Relaxed structures: amorphous Ti50Si30Hf13Al7 oxide

A learned potential made each cell by melting and quenching, and DFT then relaxed it at 0 K.

A cell of the glass, with its volume free (Al2Hf4O65Si10Ti17), relaxed in r2SCAN+rVV10:
98
Lattice="10.6697 0 0 0 10.6697 0 0 0 10.6697" pbc="T T T"
Si 6.414 3.647 0.038
O 2.448 8.148 0.006
O 10.16 1.762 0.093
O 3.317 1.223 0.257
O 7.667 0.618 0.434
Al 2.779 5.106 0.404
Si 8.57 5.304 0.389
O 8.674 6.987 0.494
O 4.207 6.106 0.647
Si 8.677 1.847 0.693
O 0.146 8.669 0.658
O 6.978 5.035 0.84
O 5.488 2.709 0.927
Ti 5.704 6.861 1.014
O 5.737 8.711 1.127
O 3.05 3.654 1.246
O 1.446 5.934 1.167
Si 3.912 2.324 1.265
O 9.653 4.625 1.303
Si 9.525 8.084 1.415
Ti 6.933 9.992 1.449
Ti 1.571 7.616 1.538
O 8.443 9.14 1.914
O 8.864 2.12 2.285
O 10.268 7.336 2.631
O 3.997 1.818 2.837
O 5.931 6.612 2.826
O 1.001 2.373 2.891
Hf 10.347 3.891 3.049
O 2.709 7.899 2.97
O 6.776 0.277 3.135
O 1.956 10.371 3.412
O 4.582 9.618 3.645
Ti 2.234 1.631 3.836
O 1.074 5.044 3.84
O 6.819 3.141 3.942
Si 3.032 9.2 3.852
Ti 8.416 1.465 4.065
O 4.392 4.938 4.174
O 9.117 5.23 4.178
Al 9.656 6.922 4.225
Si 5.463 6.174 4.286
Si 5.775 10.437 4.341
Ti 4.91 3.044 4.451
O 9.423 2.874 4.607
O 8.124 7.669 4.636
O 9.526 0.061 4.733
O 3.08 2.996 4.828
Ti 2.463 4.994 4.998
O 5.062 1.047 5.109
Ti 7.875 4.146 5.149
O 6.714 5.574 5.152
O 0.102 7.822 5.227
Ti 0.734 10.147 5.237
O 5.143 7.447 5.29
O 1.317 1.104 5.433
O 6.686 9.675 5.426
O 2.656 9.196 5.453
O 2.776 6.583 5.605
O 7.589 1.446 5.735
Ti 6.985 7.814 5.937
O 5.51 3.301 6.193
O 1.738 4.343 6.552
Hf 8.644 10.591 6.697
Ti 5.73 1.588 6.817
O 0.077 9.739 6.865
O 8.272 3.973 6.995
Hf 3.566 7.964 6.951
Ti 0.014 7.706 7.06
O 8.402 8.598 7.12
O 9.879 6.021 7.286
O 7.112 6.527 7.465
O 5.447 8.761 7.612
O 6.832 0.337 7.843
O 4.309 1.331 7.809
O 1.651 7.568 7.788
O 4.217 6.277 7.881
Si 9.341 4.654 7.984
O 9.536 1.021 8.057
Ti 1.676 3.816 8.219
O 2.913 9.502 8.362
O 10.488 3.638 8.531
Ti 5.747 5.754 8.471
O 1.934 2.028 8.593
Si 6.073 9.801 8.712
Hf 8.209 7.548 8.927
O 10.179 8.118 8.944
Ti 0.21 1.396 9.147
Ti 3.329 0.479 9.203
O 5.78 4.062 9.294
O 2.408 4.862 9.406
O 8.682 5.318 9.397
Ti 1.329 8.77 9.417
O 7.322 9.175 9.568
O 4.99 10.43 9.712
O 1.151 10.584 9.66
O 6.359 6.803 9.832
O 7.914 3.037 10.53

A cell of the glass, with its volume free (Al2Hf5O67Si10Ti17), relaxed in r2SCAN+rVV10:
101
Lattice="10.6959 0 0 0 10.6959 0 0 0 10.6959" pbc="T T T"
O 10.009 8 0.007
O 1.029 3.788 0.341
O 8.061 5.908 0.317
O 1.117 9.964 0.322
O 5.747 8.597 0.417
Ti 10.04 10.271 0.444
O 7.801 2.881 0.514
Si 2.682 10.042 0.688
Al 7.157 4.505 0.804
O 1.852 6.145 0.756
O 4.512 2.598 1.024
Si 9.011 7.011 0.982
O 3.069 8.611 1.349
O 7 10.681 1.606
O 3.065 0.555 1.675
O 8.19 8.171 1.737
Ti 0.534 4.763 1.801
O 10.051 6.114 1.865
Ti 6.489 8.928 1.948
O 9.578 10.628 2.141
Ti 2.46 7.129 2.209
Si 3.831 1.84 2.306
O 6.245 4.694 2.254
Si 8.118 0.417 2.695
O 10.394 3.388 2.675
O 8.101 2.001 2.994
O 2.722 2.836 2.953
O 1.791 5.222 3.153
O 4.02 6.831 3.172
O 1.235 7.928 3.24
O 5.124 9.593 3.274
O 4.866 1.523 3.504
Si 9.232 2.945 3.703
O 6.495 7.427 3.655
Hf 5.602 5.563 3.806
Si 2.465 4.014 4.025
O 7.608 10.246 4.01
O 8.556 4.348 4.223
O 9.518 7.848 4.299
Ti 4.611 8.238 4.406
Si 0.368 8.348 4.53
O 3.854 4.577 4.684
Hf 5.647 0.299 4.833
O 0.329 9.95 4.802
O 9.692 1.94 4.92
Ti 7.965 8.452 4.968
O 1.437 3.533 5.186
O 3.292 8.999 5.277
O 6.247 4.787 5.56
O 5.995 9.045 5.704
Ti 8.179 5.121 5.833
O 6.938 1.518 5.87
O 4.552 6.849 5.862
O 7.505 6.993 6.038
O 0.97 7.817 5.971
O 8.736 9.438 6.383
O 4.569 0.709 6.549
Ti 8.715 1.797 6.455
O 9.831 5.717 6.45
Si 1.768 2.916 6.654
O 8.814 3.532 6.7
Ti 4.361 4.842 6.665
O 1.641 1.276 6.754
Hf 0.3 10.136 6.75
O 3.324 3.279 6.93
Hf 2.791 7.808 6.916
Ti 6.043 7.719 7.168
O 9.72 0.773 7.599
O 2.98 5.839 7.579
O 2.064 9.634 7.6
Ti 6.035 1.484 7.654
O 0.828 3.593 7.817
O 5.578 3.616 7.799
O 5.558 6.014 7.933
Ti 9.874 4.767 7.971
O 6.705 10.523 7.98
Hf 3.165 0.502 8.103
O 4.516 8.505 8.062
O 7.95 5.157 8.171
O 10.233 8.859 8.342
Ti 8.241 9.604 8.255
O 7.566 2.121 8.445
Si 6.455 4.805 8.537
O 7.305 8.078 8.459
O 1.723 7.57 9.031
O 4.775 1.504 9.07
O 10.45 6.072 9.106
O 9.646 3.325 9.32
Si 0.104 7.647 9.262
O 2.134 1.602 9.383
Ti 0.716 2.663 9.725
O 3.241 4.173 9.681
Ti 2.66 5.959 9.691
Al 4.532 8.487 9.871
O 8.6 10.501 9.948
Ti 8.593 1.95 9.965
Ti 4.581 3.107 10.009
O 3.534 9.984 9.97
O 6.036 4.432 10.086
O 4.085 6.793 10.111
O 10.358 1.379 10.647

A cell of the glass, with its volume free (Al2Hf4O65Si10Ti17), relaxed in r2SCAN+rVV10:
98
Lattice="10.8416 0 0 0 10.8416 0 0 0 10.8416" pbc="T T T"
O 4.664 5.136 0.225
O 1.081 1.068 0.308
Hf 0.873 7.192 0.256
O 10.834 3.57 0.434
O 9.281 10.587 0.508
Ti 4.417 3.224 0.721
O 8.856 7.182 0.73
Ti 0.141 10.159 0.858
Si 7.67 10.513 0.87
O 4.813 1.386 1.041
O 2.53 3.041 1.114
O 7.02 5.396 1.214
Ti 3.87 6.489 1.331
O 3.88 9.917 1.413
O 0.412 5.829 1.662
O 2.382 7.817 1.722
O 10.801 8.483 1.701
O 7.372 9.15 1.66
O 7.423 1.013 1.783
Ti 1.825 1.578 2.14
O 5.165 7.395 2.246
O 8.955 3.91 2.311
Al 10.694 4.099 2.275
Hf 7.304 7.271 2.254
O 1.498 10.388 2.301
O 5.288 3.416 2.431
Si 2.758 9.283 2.373
Ti 5.907 1.372 2.642
O 3.505 5.36 2.629
Ti 7.268 4.027 2.677
O 0.593 2.53 2.851
Ti 10.713 6.998 3.115
O 3.199 1.305 3.349
O 8.973 7.135 3.526
O 5.64 10.653 3.536
O 6.667 5.368 3.668
O 3.327 8.928 3.816
O 6.946 2.459 3.874
O 10.721 5.008 3.862
Ti 4.681 4.668 3.975
O 6.745 7.959 4.171
Ti 4.883 8.03 4.332
O 3.414 3.485 4.628
O 0.634 7.085 4.761
Si 3.315 1.88 4.859
O 4.403 6.333 4.985
Si 5.626 10.662 5.173
O 4.712 1.236 5.445
Si 10.839 5.64 5.359
O 5.687 4.098 5.617
Ti 8.052 7.26 5.553
O 5.035 9.266 5.703
O 7.01 0.336 5.758
O 2.138 1.334 5.801
Hf 6.703 2.33 5.952
O 9.414 6.024 6.013
O 0.876 4.679 6.333
O 8.553 8.784 6.437
O 6.772 6.57 6.526
O 10.559 1.454 6.657
O 8.351 2.697 6.879
Hf 5.027 5.564 6.881
Si 1.221 1.168 7.116
O 3.834 3.587 7.32
Ti 2.089 4.196 7.601
O 2.975 5.81 7.646
Si 9.315 1.691 7.677
O 5.89 1.821 7.8
Si 8.28 9.488 7.89
O 1.187 10.622 7.921
O 8.722 0.213 8.061
O 1.736 2.249 8.208
O 4.85 7.259 8.163
O 6.692 9.226 8.238
O 2.369 8.44 8.318
O 5.885 4.688 8.49
Ti 5.035 3.008 8.672
Al 3.214 7.074 8.815
O 9.87 2.57 8.962
O 9.034 8.572 9.028
Si 2.024 9.803 9.018
Si 5.904 8.102 9.068
O 1.275 4.288 9.294
O 3.265 10.687 9.595
O 10.587 6.246 9.702
O 6.842 6.942 9.743
Ti 10.17 4.217 9.764
O 8.431 4.927 9.795
O 3.569 2.695 9.863
Ti 8.802 6.951 9.873
Ti 1.694 2.622 10.224
O 4.9 8.63 10.228
Ti 6.58 4.948 10.324
O 1.012 9.286 10.292
O 6.063 3.174 10.447
O 2.681 6.638 10.432
O 6.558 10.667 10.535
Ti 4.706 10.434 10.765

A cell of the glass, with its volume free (Al4Hf4O66Si10Ti16), relaxed in r2SCAN+rVV10:
100
Lattice="10.684 0 0 0 10.684 0 0 0 10.684" pbc="T T T"
O 3.89 10.11 0.011
O 8.357 10.453 0.057
Ti 7.463 4.02 0.215
Ti 4.342 1.297 0.351
O 5.788 4.747 0.424
Si 9.739 9.869 0.57
Ti 8.073 7.354 0.685
O 2.75 3.836 0.825
O 9.648 8.229 0.776
O 1.806 9.214 1.147
O 0.173 4.637 1.266
O 7.715 2.932 1.529
Ti 4.386 4.863 1.559
O 7.982 5.707 1.57
O 5.056 1.916 1.818
O 7.042 8.324 1.819
O 3.924 6.609 1.963
O 10.177 10.477 2.041
Ti 1.516 4.331 2.456
Ti 1.244 9.729 2.747
O 7.223 0.237 3.002
O 5.708 4.485 2.981
O 1.553 6.248 3.003
Hf 6.775 2.113 3.132
O 3.305 4.238 3.099
O 2.073 0.655 3.18
Si 3.019 7.088 3.227
Ti 7.581 5.368 3.373
Si 6.629 8.354 3.4
O 2.483 8.59 3.523
O 5.122 8.901 3.613
O 8.929 1.848 3.749
O 0.698 3.432 3.716
O 10.498 8.742 3.764
O 6.683 6.78 3.896
Hf 8.998 10.526 3.857
O 9.425 5.611 4.133
Ti 0.087 6.944 4.143
O 7.672 3.772 4.29
Ti 4.604 4.07 4.495
O 7.733 8.948 4.455
O 5.089 2.321 4.604
O 3.775 6.855 4.649
Si 1.85 0.962 4.755
Hf 9.629 3.392 4.78
O 0.285 0.758 5.023
Ti 4.392 8.933 5.304
O 2.484 2.272 5.541
O 1.08 6.769 5.506
O 2.861 10.585 5.56
O 5.546 10.627 5.627
O 3.035 4.705 5.66
O 5.703 4.724 5.75
O 8.568 0.041 5.901
Al 2.811 6.49 6.149
O 5.765 8.328 6.204
Ti 4.495 1.168 6.261
Si 2.14 3.614 6.448
O 9.433 2.455 6.477
O 0.612 4.16 6.52
Ti 7.254 9.512 6.473
O 3.052 8.319 6.719
O 0.338 9.489 6.818
Ti 9.992 0.809 6.927
Si 5.798 5.512 7.138
O 7.231 6.2 7.185
O 5.526 2.186 7.341
O 4.418 6.337 7.268
Ti 1.902 9.859 7.294
O 8.375 8.457 7.366
O 3.978 0.101 7.839
O 1.09 0.956 7.825
Al 0.465 5.393 7.832
O 1.98 6.231 7.779
O 2.764 3.392 7.913
O 9.725 6.28 7.94
Si 8.318 6.996 8.07
O 6.813 10.434 8.156
O 5.792 4.534 8.431
O 9.334 0.921 8.633
Si 5.709 2.969 8.729
Hf 3.428 7.333 8.751
O 5.12 8.268 9.122
O 2.225 9.036 9.122
Ti 5.139 10.041 9.052
O 0.873 4.555 9.405
Al 7.688 0.757 9.451
Al 0.414 1.169 9.492
O 7.141 2.597 9.46
O 7.762 7.149 9.606
Ti 2.83 4.12 9.651
O 4.425 2.78 9.757
O 3.523 5.717 9.962
O 9.006 4.583 10.072
O 5.895 0.655 10.242
O 0.284 10.212 10.213
O 2.172 1.025 10.343
O 10.533 2.436 10.506
Si 10.447 4.017 10.516
Si 2.182 10.052 10.467

A cell of the glass, with its volume free (Al2Hf5O67Si10Ti17), relaxed in r2SCAN+rVV10:
101
Lattice="10.8525 0 0 0 10.8525 0 0 0 10.8525" pbc="T T T"
O 1.102 0.753 0.126
O 1.791 9.169 0.119
O 0.237 3.18 0.327
O 3.874 7.588 0.488
O 8.293 8.756 0.638
O 3.774 0.402 0.686
O 2.727 4.828 1.067
Ti 0.08 1.698 1.313
O 6.182 6.624 1.252
O 6.386 1.049 1.43
O 9.02 1.701 1.368
O 8.981 5.114 1.503
O 10.334 10.065 1.693
Ti 1.107 9.249 1.892
Si 8.889 9.351 1.991
Al 4.736 0.92 2.086
O 4.282 2.595 2.445
O 1.197 2.332 2.618
O 1.212 7.582 2.573
Hf 2.583 3.711 2.741
Ti 7.945 1.506 2.879
O 7.4 3.52 2.888
Si 5.914 6.465 2.852
O 1.945 10.335 2.928
O 8.015 10.396 2.883
Si 8.381 4.834 2.972
O 5.068 5.096 3.012
O 9.043 8.21 3.134
O 7.398 6.068 3.482
O 4.412 0.018 3.581
O 5.4 7.744 3.636
Ti 5.555 3.431 3.736
O 1.303 5.085 3.659
Si 1.537 6.708 3.911
O 6.271 1.587 3.995
O 9.177 1.626 4.129
O 9.272 4.874 4.37
O 3 6.984 4.484
O 3.625 3.725 4.584
Ti 8.463 9.211 4.615
Ti 2.795 10.418 4.639
O 0.375 6.947 5.041
O 9.966 10.074 5.078
Ti 5.547 0.226 5.195
O 6.866 9.933 5.196
O 6.297 3.871 5.355
O 1.656 9.179 5.436
O 2.574 1.035 5.525
Hf 4.57 7.611 5.51
Hf 0.163 4.708 5.604
Ti 8.056 6.166 5.585
O 4.271 9.635 5.691
O 6.424 6.815 5.842
O 8.922 7.812 5.783
Hf 9.673 1.258 6.045
O 0.323 2.748 6.006
Ti 0.107 8.591 6.023
Si 3.372 4.328 6.091
O 1.954 5.031 6.263
O 4.416 5.493 6.511
O 5.673 1.567 6.577
O 8.237 2.592 6.645
Si 6.669 2.892 6.63
O 0.471 0.348 7.015
O 8.57 0.037 7.116
O 3.33 3.053 7.089
O 7.871 5.366 7.131
Ti 1.62 1.639 7.159
O 10.436 5.59 7.274
O 4.981 7.664 7.603
O 0.394 8.134 7.744
Hf 6.006 5.797 7.81
O 5.942 3.684 7.918
O 6.197 10.261 8.123
Si 7.778 10.409 8.389
Ti 4.416 2.362 8.537
O 3.029 1.017 8.612
O 0.718 2.409 8.62
Ti 0.297 6.53 8.63
O 8.34 8.862 8.63
Al 5.193 9.011 8.654
O 3.574 9.325 9.332
O 9.524 4.016 9.37
O 1.169 4.843 9.426
O 2.191 6.93 9.47
Si 0.2 3.529 9.597
O 8.094 0.471 9.703
O 5.614 1.594 9.673
O 3.604 3.481 9.713
O 7.364 6.058 9.656
O 4.796 5.836 9.754
O 9.858 6.839 9.897
Ti 8.234 7.765 9.983
O 6.064 8.206 10.011
Ti 2.952 5.069 10.192
Si 2.835 8.175 10.234
Ti 2.636 0.136 10.266
Ti 8.414 4.768 10.573
Ti 7.08 1.632 10.695
O 7.26 3.475 10.78
Si 5.316 6.997 10.806

A cell of the glass, with its volume free (Al2Hf4O67Si11Ti17), relaxed in r2SCAN+rVV10:
101
Lattice="10.8369 0 0 0 10.8369 0 0 0 10.8369" pbc="T T T"
Ti 3.744 4.207 0.035
O 10.111 1.938 0.144
O 5.581 3.791 0.158
Ti 9.629 0.171 0.337
Ti 6.685 2.287 0.317
O 10.133 4.445 0.448
Al 3.547 7.227 0.62
O 4.051 10.797 0.744
Ti 0.444 6.053 0.795
O 1.737 7.461 0.856
O 4.905 8.336 0.866
Si 8.224 6.909 0.987
O 0.146 9.75 1.062
O 9.795 6.977 1.36
O 7.555 8.301 1.452
O 8.075 2.649 1.583
O 5.679 1.711 1.667
O 7.471 5.64 1.692
Ti 9.714 3.216 1.767
O 3.219 3.864 1.777
Si 6.058 8.562 2.028
O 8.971 10.774 1.985
Si 4.872 0.388 2.101
O 1.103 5.301 2.343
O 3.581 6.412 2.31
O 5.991 10.107 2.451
O 0.164 2.272 2.677
Si 2.676 5.095 2.677
Ti 10.226 9.812 2.962
O 5.803 7.584 3.289
O 3.938 0.585 3.386
Al 7.676 5.221 3.379
O 1.029 10.608 3.438
O 9.265 4.303 3.46
O 3.095 8.734 3.526
O 6.419 4.171 3.96
O 9.833 8.509 4.083
Ti 2.687 10.348 4.208
Ti 0.316 1.495 4.254
O 2.935 5.172 4.306
Hf 4.118 7.252 4.252
O 9.689 0.302 4.484
O 8.084 6.419 4.554
O 2.039 1.605 4.992
Si 9.914 4.302 4.979
O 0.173 5.511 5.172
O 4.252 2.868 5.34
O 10.651 2.908 5.282
O 7.405 9.505 5.425
Ti 5.606 4.018 5.493
Hf 8.731 7.808 5.671
O 4.79 8.808 5.682
O 7.972 1.774 5.768
Ti 8.446 0.041 5.885
Ti 1.829 5.54 5.863
O 2.695 7.157 5.884
O 2.417 9.941 5.941
O 5.219 5.836 5.959
Si 2.9 2.438 6.077
O 8.767 4.336 6.125
O 2.209 3.852 6.685
Si 8.078 3.013 6.801
O 9.629 9.723 6.839
O 6.522 3.439 6.941
O 7.025 7.569 7.016
Ti 5.879 9.203 7.021
O 9.82 7.045 7.198
Hf 3.004 8.666 7.289
O 3.15 1.522 7.379
Si 5.813 6.506 7.35
O 0.599 0.629 7.635
O 7.125 10.717 7.671
O 1.425 6.017 7.787
O 4.74 7.575 7.887
Si 10.762 10.035 7.943
O 4.395 9.991 8.049
O 8.916 2.538 8.104
O 1.099 8.879 8.087
Si 10.708 6.407 8.339
O 6.172 5.426 8.472
Ti 1.945 1.308 8.7
O 10.351 4.841 8.704
Ti 1.687 4.292 8.821
O 0.732 2.739 9.099
Si 6.823 0.177 9.253
O 3.187 3.313 9.316
O 10.241 10.003 9.502
Ti 9.695 3.306 9.597
O 5.845 1.41 9.659
O 0.056 7.155 9.775
O 6.167 9.618 9.803
O 2.223 10.73 9.759
O 3.13 8.349 9.896
O 7.852 3.768 10.046
Ti 4.353 9.769 10.114
Ti 6.689 5.173 10.174
O 8.019 0.582 10.285
O 7.837 6.609 10.27
Hf 1.115 8.901 10.325
O 1.813 5.058 10.455
O 4.353 5.875 10.595
